Relaxed structures from a DFT study of antisite disorder in TiSi2 (Fddd); long-range order parameter 0.51, where 1 is ordered and 0 random

They can include metastable forms, forms that only their symmetry keeps from distorting, and reference structures, such as a clean host or a free molecule. Many lattices were held, and may come from another functional. Learned potentials proposed many of the starting structures, and made any amorphous part.

A periodic cell (140 Si and 70 Ti atoms), relaxed in PBEsol with the lattice free:
210
Lattice="-4.754 -12.4406 4.3336 4.9258 4.1529 13.2119 -12.0254 8.3319 4.2896" pbc="T T T"
Si -0.898 -0.663 2.068
Si -1.082 -3.227 2.2
Ti -3.5 -2.041 2.165
Si -3.218 0.687 2.166
Si -5.219 2.191 2.309
Ti -6.961 4.041 3.75
Si -9.497 5.592 3.897
Si -5.095 -5.278 4.203
Ti -4.573 -0.045 4.151
Ti -7.307 -3.941 4.258
Si -2.32 -3.849 4.31
Si -4.875 -2.785 4.267
Si -2.271 -1.342 4.311
Si -7.084 -0.829 4.409
Ti 0.037 -0.124 4.439
Si -2.253 1.092 4.369
Si -4.512 -11.284 4.475
Si -7.407 1.615 4.504
Ti -9.583 2.976 4.549
Si -4.981 2.494 4.646
Si -4.747 -8.802 4.679
Si -2.071 3.439 4.751
Si -2.174 -6.469 4.874
Ti -10.951 -1.5 6.008
Si -8.201 4.899 5.958
Ti -11.056 -4.255 6.113
Si -3.996 -5.786 6.219
Si -8.238 7.358 6.237
Ti -8.412 -6.054 6.319
Si -3.764 4.546 6.333
Ti -10.601 6.004 6.314
Si -5.949 -7.308 6.399
Si -8.663 -3.091 6.372
Ti -6.074 -2.094 6.394
Si -3.627 -0.864 6.418
Ti -6.015 0.557 6.39
Ti -1.364 -2.514 6.485
Si 1.201 0.895 6.464
Si -11.053 3.518 6.514
Ti -5.751 -10.283 6.608
Si -8.501 -0.558 6.582
Si -1.302 0.229 6.605
Ti -3.41 1.932 6.573
Ti -6.287 3.322 6.593
Si -13.208 -0.178 6.686
Ti -10.875 0.988 6.721
Si -3.317 -9.4 6.774
Si -8.409 1.904 6.825
Ti -13.404 2.498 6.809
Si -7.943 -8.678 6.855
Si -6.634 -4.492 7.049
Si -1.127 3.043 7.041
Si -3.936 -3.387 7.054
Si -11.816 -5.53 8.329
Si -11.657 -2.927 8.284
Si -9.521 4.629 8.29
Si -6.902 5.244 8.298
Si -4.545 -7.094 8.426
Si -9.606 -7.039 8.396
Ti -2.682 -5.205 8.431
Ti -9.345 -4.38 8.542
Ti -14.075 -4.003 8.486
Si -4.975 -1.033 8.476
Si -0.034 1.393 8.471
Si -2.254 5.152 8.473
Si -9.631 7.149 8.481
Si -6.834 7.664 8.526
Si -7.258 -2.649 8.613
Ti -0.073 -1.202 8.633
Si -5.012 1.585 8.648
Ti -9.644 -1.47 8.711
Ti -4.641 4.136 8.701
Si -11.869 5.489 8.677
Ti -7.12 -6.506 8.789
Ti -2.59 -0.155 8.813
Ti -7.234 0.042 8.766
Si 2.367 2.432 8.79
Si -11.62 2.524 8.81
Ti -2.387 -8.31 8.9
Ti -0.029 -4.191 8.912
Si -14.187 -1.018 8.888
Si -9.529 1.169 8.895
Ti 0.306 4.005 8.884
Si -4.493 -9.839 8.962
Si -5.078 -4.737 9.002
Si -11.802 -0.265 9.048
Si -2.16 -2.728 9.078
Ti -7.599 3.035 9.098
Ti -2.144 2.904 9.655
Ti -8.27 6.057 10.345
Si -8.311 8.617 10.444
Si -10.555 -3.382 10.5
Ti -10.629 -6.158 10.583
Si -12.933 -2.494 10.56
Ti 1.139 1.033 10.642
Si -8.177 -4.95 10.674
Ti -10.537 4.266 10.657
Ti -3.429 5.923 10.662
Si -10.813 6.813 10.689
Si -3.185 -4.498 10.847
Si -5.725 -3.237 10.754
Si -3.731 -1.574 10.784
Si -0.969 5.128 10.803
Ti -15.199 -3.707 10.899
Ti -8.183 -2.355 10.87
Si -6.122 -0.683 10.888
Si -0.958 -0.647 10.914
Si -3.559 1.018 10.869
Si -12.854 3.236 10.944
Si -6.217 4.537 10.947
Si -3.677 -7.445 10.955
Ti -1.231 -6.259 10.962
Ti 1.403 -1.773 11.01
Si -8.613 0.158 10.963
Si -13.218 0.554 10.98
Si -5.814 6.927 10.964
Si -5.932 -6.061 11.079
Ti -6.022 1.939 11.054
Si 1.519 3.575 11.095
Si -0.789 -3.574 11.229
Ti -10.673 1.729 11.182
Si -4.004 3.514 11.266
Si -8.273 3.119 11.465
Ti -10.98 -1.02 11.646
Si -0.901 2.126 11.689
Ti -9.413 8.126 12.731
Si -9.195 -5.725 12.792
Ti -7.009 -4.267 12.798
Ti -4.571 8.197 12.799
Si -9.579 -3.112 12.907
Si -2.289 -1.425 12.901
Si -10.06 5.627 12.882
Si -2.435 6.63 12.934
Si -2.418 -6.874 13.04
Si -14.248 -2.598 12.958
Si -6.965 -1.572 12.991
Ti -4.715 0.014 12.983
Si 2.435 1.444 12.984
Si -12.395 1.566 12.998
Ti -2.125 4.081 13.016
Si 0.047 5.646 13.018
Si -4.604 -5.559 13.11
Si -7.17 1.024 13.065
Ti -4.827 5.13 13.143
Ti 0.071 0.069 13.171
Ti 2.698 4.233 13.203
Si -6.933 7.415 13.151
Ti -2.368 -4.086 13.261
Si 0.19 -2.715 13.254
Si -9.633 0.473 13.338
Si -2.426 1.148 13.253
Si -9.757 3.041 13.3
Ti -7.74 4.869 13.326
Si -4.834 -2.795 13.425
Si 0.366 3.172 13.363
Ti -0.107 -5.769 13.527
Si -4.333 2.624 13.739
Si -11.986 -1.777 13.947
Si -8.039 -3.952 15.034
Si -6.204 3.693 15.049
Ti -6.043 9.162 15.004
Si -7.973 -0.824 15.067
Si -5.796 1.098 15.109
Si -9.813 -2.361 15.176
Ti -1.242 -1.908 15.222
Si -3.501 -0.686 15.197
Si -10.879 1.447 15.249
Ti -8.304 1.778 15.247
Si -3.093 5.557 15.201
Ti -8.246 10.66 15.232
Ti -3.229 -6.21 15.32
Ti -5.614 -4.621 15.296
Si 1.221 -0.684 15.289
Si -1.023 0.808 15.344
Si -1.039 3.584 15.334
Si -3.873 7.884 15.286
Si -8.399 8.038 15.261
Si -13.631 -0.681 15.396
Ti -5.957 6.316 15.393
Si -0.803 -7.327 15.5
Si -0.996 -4.548 15.581
Si -3.33 -3.466 15.576
Si -5.805 -2.003 15.627
Ti -10.375 3.851 15.692
Si -3.101 2.152 15.806
Si -8.325 5.37 15.874
Ti 1.249 -3.196 16.057
Ti -11.972 -2.323 16.556
Si -12.074 0.172 16.99
Si -6.681 11.198 17.208
Si -7.787 3.352 17.291
Si -6.921 -3.402 17.394
Si -8.013 -0.026 17.433
Si -4.959 1.29 17.356
Si -9.741 1.741 17.433
Si -5.156 4.461 17.38
Si -2.272 -2.541 17.508
Si -9.765 -1.769 17.487
Si -4.633 -1.136 17.46
Si -9.416 7.282 17.495
Ti -7.14 8.662 17.482
Si -2.211 -5.551 17.642
Si -7.065 6.131 17.84
Ti -4.462 -4.26 17.884
Si -9.985 4.19 18.17
Ti -10.642 -0.118 19.127
Ti -8.16 -1.969 19.311
Si -5.82 -2.696 19.43
Si -8.314 1.283 19.57
Ti -10.533 2.46 20.057

A periodic cell (140 Si and 70 Ti atoms), relaxed in PBEsol with the lattice free:
210
Lattice="-12.2399 -4.1956 0.0899 2.229 -12.1448 8.833 -2.4442 8.1076 13.3234" pbc="T T T"
Si -5.777 -1.089 1.647
Si -11.172 -3.377 1.993
Ti -11.042 -6.169 2.239
Si -1.167 -3.321 2.207
Ti -3.568 -2.151 2.242
Si -1.202 -0.881 2.185
Ti -8.747 -4.165 2.311
Si -6.183 -3.358 2.444
Ti -7.992 -1.386 2.862
Si -9.837 -7.921 3.981
Ti -12.182 -3.919 4.239
Ti -4.95 0.032 4.315
Si -2.558 1.298 4.33
Si -6.773 -7.096 4.42
Si -0.143 -5.203 4.387
Ti -2.434 -3.835 4.446
Si -4.824 -2.65 4.398
Si -0.116 -2.351 4.396
Si -2.434 -1.199 4.387
Ti -2.395 -6.561 4.49
Si -9.805 -5.281 4.535
Si -4.824 -5.3 4.565
Ti -7.254 -4.236 4.622
Si -9.513 -2.748 4.626
Si -12.03 -1.27 4.761
Si -7.695 -9.399 4.912
Si -4.479 -7.842 4.914
Si -6.896 -1.534 5.022
Si -11.003 -7.818 6.203
Ti -8.609 -6.97 6.159
Ti -9.376 -11.83 6.31
Si -1.238 0.787 6.312
Si -4.044 -3.61 6.459
Si -1.498 -2.622 6.549
Ti -3.517 2.173 6.472
Si 0.918 -9.223 6.63
Si -1.597 -5.069 6.551
Ti -6.369 -10.824 6.716
Si 0.939 -5.986 6.694
Si -4.173 -0.404 6.697
Si -3.656 -9.078 6.821
Si -1.545 -7.709 6.837
Si -6.506 -5.541 6.824
Ti -11.683 -5.382 6.795
Ti -6.077 -8.154 6.88
Ti -3.911 -6.19 6.933
Ti -9.02 -4.245 6.918
Si -6.737 -2.914 6.928
Ti -11.157 -2.304 6.944
Si -8.876 -1.381 6.893
Ti -6.794 0.055 6.939
Si -8.663 -9.425 7.073
Si -5.923 2.367 7.12
Si -13.324 -0.853 7.264
Si -3.101 -2.251 8.222
Si -10.079 -6.574 8.304
Ti -0.091 -4.084 8.401
Si -7.972 -11.723 8.619
Si -5.486 -1.334 8.558
Si -2.665 0.182 8.639
Si -0.497 -9.48 8.749
Ti -5.115 -3.983 8.678
Si -11.564 0.152 8.74
Si -4.938 -9.627 8.758
Si -0.28 -6.713 8.776
Si -2.687 -4.881 8.757
Si -12.554 -3.62 8.763
Si -10.434 -12.244 8.866
Si -2.685 -10.989 8.861
Si -9.768 2.099 8.9
Si -2.824 2.9 8.873
Si -10.294 -14.765 8.99
Ti -5.268 -12.167 8.989
Ti -0.193 -12.102 8.997
Si -2.844 -7.255 9.039
Ti -7.774 -6.159 9.045
Si -7.383 1.763 8.99
Si -9.961 -8.958 9.08
Si -7.724 -3.554 9.089
Si -10.044 -1.78 9.144
Si -7.901 -0.622 9.056
Ti -1.681 5.245 9.09
Si -5.313 -6.93 9.182
Ti -4.881 1.21 9.193
Ti -7.414 -9.288 9.269
Si -7.148 -13.996 9.636
Si -12.082 -5.978 9.591
Ti -10.191 -4.266 9.61
Si -1.638 -3.199 10.325
Ti -3.833 -1.654 10.5
Si -1.372 -8.567 10.743
Ti -9.259 -10.679 10.933
Si -8.71 -7.742 10.941
Ti -1.556 -5.853 10.858
Si -4.119 -5.084 10.916
Si -6.033 -3.124 10.894
Si -1.584 -11.652 10.977
Si 0.747 -10.567 11.046
Si -11.447 -9.035 11.009
Si -5.733 -8.881 11.008
Si -1.696 2.597 11.012
Si -4.148 3.246 11.039
Ti -3.953 -10.609 11.066
Ti -8.385 -1.977 11.069
Si -6.159 -0.504 11.067
Ti -11.14 1.712 11.119
Si -6.696 -11.209 11.208
Si -8.286 -4.701 11.218
Si -1.559 -0.82 11.169
Si -6.158 4.822 11.212
Ti -3.679 5.799 11.156
Si -12.133 -3.163 11.261
Si -8.631 0.65 11.304
Si -8.457 -13.102 11.429
Ti -3.662 -7.676 11.391
Si -10.84 -0.998 11.377
Si -3.822 0.687 11.381
Ti -6.386 2.105 11.4
Si 0.613 -7.297 11.453
Si -13.436 0.621 11.538
Si -8.797 3.17 11.457
Ti -6.393 -6.528 11.56
Si -10.72 -5.715 11.859
Ti -7.591 -9.237 12.79
Si -2.498 -4.266 12.831
Ti -10.014 -3.325 12.864
Ti -10.109 -8.018 12.973
Si -5.092 -1.853 13.004
Si -2.664 -1.868 13.038
Ti -6.732 -3.989 13.112
Si -0.215 -2.891 13.125
Ti -12.526 4.01 13.126
Si -2.912 -9.39 13.224
Ti -2.644 3.954 13.231
Si -5.324 -8.296 13.331
Si -4.662 -5.796 13.275
Si -2.491 1.291 13.285
Si -2.547 6.787 13.284
Si -5.241 -11.07 13.386
Si -2.358 -6.893 13.357
Ti -0.242 -5.511 13.387
Si -5.301 0.567 13.385
Si -5.033 2.991 13.421
Ti -9.674 5.278 13.399
Si -4.935 5.412 13.367
Si -9.818 -10.588 13.457
Si -8.76 -5.702 13.486
Ti -12.724 -4.554 13.533
Si -12.248 1.005 13.532
Si -7.649 1.322 13.469
Si -10.181 2.667 13.469
Ti -7.354 4 13.541
Ti -7.535 -12.183 13.621
Ti -9.856 -0.155 13.594
Si -7.951 -1.87 13.706
Si 0.254 -8.121 13.817
Si -12.108 -1.847 13.794
Ti -6.728 -6.669 14.826
Si -10.604 -4.653 14.977
Si -8.834 -8.517 15.071
Ti -3.649 -0.569 15.124
Si -5.536 -4.409 15.326
Ti -6.302 -9.592 15.446
Ti -3.24 -5.589 15.423
Ti -8.124 -3.942 15.404
Si -10.116 -2.184 15.389
Si -13.617 -0.812 15.519
Si -1.434 0.828 15.505
Ti -3.652 2.192 15.474
Si -8.478 -10.956 15.572
Si -4.513 -7.7 15.571
Ti -11.279 -6.99 15.619
Si -1.035 -4.35 15.551
Ti -6.053 -1.984 15.569
Si -10.949 1.335 15.599
Ti -8.591 2.14 15.587
Ti -10.974 -10.084 15.676
Si -1.061 -7.177 15.703
Si -3.508 -3.056 15.736
Si -1.367 -1.651 15.697
Si -8.306 -0.434 15.72
Si -6.099 0.669 15.688
Si -6.108 3.238 15.73
Si -8.867 -6.186 16.146
Si -5.314 -6.037 17.157
Si -7.176 -7.583 17.288
Si -12.202 -2.559 17.297
Ti -9.956 -3.88 17.446
Si -7.896 -2.258 17.462
Ti -2.782 -7.847 17.641
Si -1.731 -5.553 17.569
Si -12.165 -5.28 17.609
Si -4.575 -1.003 17.603
Si -9.948 -9.08 17.806
Si -5.532 -3.262 17.754
Ti -12.261 -7.964 17.939
Ti -2.281 0.268 17.938
Si -2.454 -2.724 17.955
Si -10.043 -6.635 18.165
Si -7.787 -4.736 18.312
Ti -3.872 -4.89 18.873
Ti -6.348 -6.495 19.535
Si -11.3 -9.192 19.886
Ti -3.948 -2.216 19.933
Si -8.642 -7.811 19.953
Si -11.582 -6.422 20.041
Si -6.271 -3.817 20.1
Ti -1.349 -3.708 20.134
Ti -9.333 -5.438 20.398
Ti -4.789 -5.363 21.507

A periodic cell (140 Si and 70 Ti atoms), relaxed in PBEsol with the lattice free:
210
Lattice="-11.7741 -0.124 -4.4729 -2.6151 -12.4955 9.3007 -2.2584 7.8765 13.3974" pbc="T T T"
Ti -10.51 -0.04 -2.077
Si -10.808 -2.597 -1.575
Ti -6.966 -0.304 -0.026
Si -9.402 1.153 -0.037
Si -11.826 0.533 0.065
Si -4.551 0.975 0.17
Ti -9.625 -3.91 0.344
Si -9.485 -1.272 0.252
Si -12.098 -3.313 0.445
Si -6.981 -3.525 0.601
Si -2.669 -0.841 0.744
Si -4.798 -2.074 1.032
Ti -10.794 1.759 2.117
Si -11.015 -6.204 2.181
Si -13.181 -5.084 2.175
Si -13.151 -7.878 2.343
Si -8.17 -4.955 2.291
Ti -8.505 0.423 2.273
Ti -5.854 1.949 2.311
Ti -8.42 -2.318 2.373
Si -6.249 -0.76 2.437
Si -10.745 -3.368 2.529
Si -13.084 0.238 2.516
Si -3.554 0.812 2.465
Ti -5.519 -4.065 2.633
Si -10.816 -0.874 2.616
Si -1.05 -0.869 2.619
Ti -13.06 -2.45 2.661
Si -3.581 -2.224 3.069
Ti -11.921 4.094 4.35
Si -9.623 -5.257 4.396
Ti -2.619 -4.272 4.384
Si -9.611 2.52 4.379
Ti -7.223 3.733 4.398
Si -11.22 -9.79 4.496
Si -12.278 -4.2 4.494
Ti -4.757 -0.239 4.47
Si -7.219 1.051 4.488
Si -9.131 -8.202 4.59
Si -4.956 -5.61 4.592
Ti -12.005 1.329 4.633
Si -13.412 -8.639 4.747
Si -7.014 -6.952 4.666
Ti -7.302 -4.311 4.724
Si -9.461 -2.828 4.67
Ti -7.218 -1.54 4.676
Si -2.503 0.901 4.717
Si -5.003 2.284 4.669
Ti -11.567 -6.767 4.793
Si -2.176 -1.539 4.814
Si -12.01 -1.304 4.814
Ti -9.612 -0.182 4.814
Si -5.027 -2.903 4.867
Si -14.168 -11.12 5.064
Si -10.928 3.324 6.539
Si -8.291 4.637 6.546
Si -13.554 -6.863 6.566
Ti -8.587 -6.32 6.592
Ti -3.672 -6.244 6.673
Si -6.046 0.414 6.69
Ti -8.443 1.872 6.659
Si -5.817 3.373 6.703
Si -10.611 -7.973 6.801
Si -6.07 -7.92 6.775
Si -11.099 -5.203 6.786
Si -6.082 -5.094 6.824
Si -3.71 -3.574 6.824
Si -13.227 -3.549 6.835
Si -10.83 0.805 6.825
Ti -3.625 1.868 6.785
Ti -6.029 -10.609 6.944
Si -8.265 -3.553 6.853
Si -10.47 -2.198 6.851
Ti -3.662 -0.868 6.878
Si -8.344 -0.849 6.928
Si -13.256 -9.837 6.992
Ti -6.05 -2.285 7.036
Ti -13.241 1.99 7.007
Si -1.253 2.982 6.959
Ti -10.765 -10.476 7.227
Ti -3.356 4.557 7.223
Si -8.394 -11.518 7.265
Ti -12.822 -0.949 7.294
Si -8.317 -8.984 7.389
Ti -3.664 -8.941 7.648
Ti -12.753 4.824 7.773
Si -7.327 2.795 8.649
Ti -9.707 4.208 8.616
Ti -14.394 -5.133 8.656
Si -5.047 -6.985 8.756
Ti -9.68 -4.249 8.817
Si -13.425 -7.419 8.918
Si -9.593 -6.873 8.9
Si -2.53 -5.654 8.875
Si -7.378 -5.597 8.905
Si -14.24 0.655 8.945
Si -4.849 0.998 8.911
Si -7.27 5.351 8.908
Ti -4.918 -4.405 8.989
Si -14.216 -2.631 8.976
Si -11.67 -2.589 8.964
Ti -7.27 -0.071 8.974
Si -11.647 0.541 9.043
Si -9.447 1.595 9.025
Si -11.36 -8.536 9.067
Si -11.936 -5.138 9.12
Si -7.246 -3.034 9.078
Si -2.774 -2.849 9.08
Si -2.463 2.915 9.124
Si -4.973 -1.497 9.227
Ti -2.536 -0.149 9.181
Ti -4.965 3.716 9.231
Si -13.934 6.616 9.247
Si -11.772 2.899 9.315
Si -14.257 3.106 9.271
Si -4.778 -10.529 9.356
Si -14.445 -9.497 9.393
Si -9.667 -10.267 9.489
Ti -2.35 5.73 9.568
Si -7.479 -8.843 9.72
Si -9.117 -1.715 9.696
Si -11.6 5.769 9.928
Si -3.954 -8.333 10.445
Ti -9.087 6.659 10.425
Ti -13.026 -1.021 10.474
Si -6.337 7.152 10.746
Si -6.309 1.901 10.768
Ti -6.272 -6.666 10.944
Ti -8.394 3.516 10.922
Si -13.199 -5.619 11.051
Si -3.946 -5.401 11.06
Si -8.628 -5.266 11.145
Si -8.482 0.631 11.096
Ti -10.869 -6.67 11.217
Si -6.081 -3.78 11.22
Ti -10.696 -2.899 11.33
Ti -3.805 -2.491 11.302
Si -10.687 -0.276 11.421
Si -3.608 0.108 11.393
Si -3.274 3.973 11.384
Si -5.809 4.468 11.424
Si -11.003 -9.411 11.478
Si -13.097 -8.099 11.541
Ti -6.199 -0.704 11.474
Si -12.741 1.216 11.509
Si -8.579 -7.781 11.608
Si -13.387 -3.157 11.72
Si -10.912 2.826 11.654
Ti -4.072 6.475 11.742
Ti -3.865 -10.597 11.842
Si -6.069 -9.139 11.86
Si -8.158 -2.581 11.883
Si -10.368 5.222 12.032
Si -7.873 5.641 12.26
Ti -4.649 2.06 12.712
Si -14.702 -5.909 12.997
Si -9.069 1.971 13.04
Ti -12.005 -4.687 13.231
Si -11.792 -1.484 13.192
Si -5.057 -6.072 13.32
Si -13.989 2.256 13.27
Ti -6.999 3.408 13.338
Si -9.441 -6.123 13.388
Ti -7.243 -4.681 13.395
Si -4.898 -3.501 13.434
Ti -14.1 -0.373 13.459
Si -4.65 4.609 13.527
Si -12.016 -7.319 13.576
Si -9.632 -3.452 13.628
Si -6.739 0.751 13.573
Ti -4.464 -0.83 13.719
Ti -9.248 -0.591 13.661
Ti -11.471 1.23 13.73
Ti -7.127 -7.683 13.798
Si -6.883 -1.854 13.754
Si -5.041 -9.057 14.115
Si -13.718 -2.966 14.072
Ti -3.541 -7.013 15.209
Ti -13.533 -6.213 15.31
Si -5.573 2.709 15.273
Si -10.73 -5.315 15.368
Si -3.662 -4.245 15.397
Si -8.047 -3.995 15.716
Ti -12.574 -0.807 15.695
Ti -3.45 1.457 15.683
Si -3.424 4.255 15.739
Si -10.238 -2.339 15.766
Si -5.651 0.055 15.828
Si -7.862 1.153 15.771
Ti -8.586 -6.547 15.912
Ti -5.744 -2.645 15.922
Si -8.027 -1.409 15.884
Si -10.329 0.489 15.856
Ti -15.283 -2.681 15.993
Si -3.525 -1.364 16.012
Ti -12.398 -3.593 16.066
Si -15.893 -5.257 16.197
Ti -5.791 -5.33 16.337
Si -12.09 -5.76 17.337
Ti -9.66 -4.453 17.691
Si -4.667 0.951 17.933
Ti -14.249 -4.498 18.024
Si -7.12 -3.308 18.036
Ti -7.055 -0.524 17.989
Si -7.352 -6.152 18.208
Si -4.493 -3.989 18.244
Si -9.399 -1.821 18.151
Si -4.698 -1.484 18.342
Si -11.874 -3.553 18.531
Si -5.936 -3.571 20.309
